Relaxed surfaces of AcPd4Au (Cmmm)

Miller indices refer to the conventional cell with roughly a = 5.4 Å, b = 9.7 Å, c = 4.5 Å. A slab's termination, or an adsorbate's site, needn't be the most stable one. Unless it was free, the lattice is the bulk crystal's, which may come from another functional.

A (001) slab (2 Ac, 2 Au and 8 Pd atoms), relaxed in RPBE with the first 6 atoms held:
12
Lattice="5.5642 0 0 2.8203 4.7965 0 0 0 22.7055" pbc="T T F"
Pd 2.782 0 10.202
Pd 1.41 2.398 10.202
Au 4.192 2.398 10.202
Ac 0 0 12.504
Pd 2.742 1.568 12.504
Pd 5.643 3.228 12.504
Pd 2.728 1.561 7.871
Pd 5.656 3.236 7.871
Ac 0 0 8.199
Pd 2.782 0 14.772
Pd 1.41 2.398 14.772
Au 4.192 2.398 14.782

A (001) slab (2 Ac, 2 Au and 8 Pd atoms), relaxed in RPBE with the first 6 atoms held:
12
Lattice="5.5642 0 0 2.8203 4.7965 0 0 0 22.7055" pbc="T T F"
Pd 2.728 1.561 6.621
Pd 5.656 3.236 6.621
Ac 0 0 6.949
Pd 2.782 0 8.952
Pd 1.41 2.398 8.952
Au 4.192 2.398 8.952
Pd 2.708 1.549 11.222
Pd 5.676 3.247 11.222
Ac 0 0 11.568
Pd 2.782 0 13.532
Pd 1.41 2.398 13.532
Au 4.192 2.398 13.542

A (001) slab with OH added as an adsorbate (2 Ac, 2 Au, 1 H, 1 O and 8 Pd atoms), relaxed in RPBE with the first 6 atoms held:
14
Lattice="-2.7439 4.7965 0 -5.5642 0 0 0 0 22.7055" pbc="T T F"
Pd -2.782 0 6.683
Pd -4.154 2.398 6.683
Au -1.372 2.398 6.673
Ac 0 0 8.952
Pd -2.823 1.568 8.952
Pd -5.485 3.228 8.952
Au -1.395 2.438 11.206
Pd -2.738 0.004 11.28
Pd -4.179 2.362 11.28
Ac -0.041 0.071 13.367
Pd -2.8 1.658 13.576
Pd -5.574 3.253 13.576
O -0.851 1.487 15.13
H -1.005 1.758 16.046
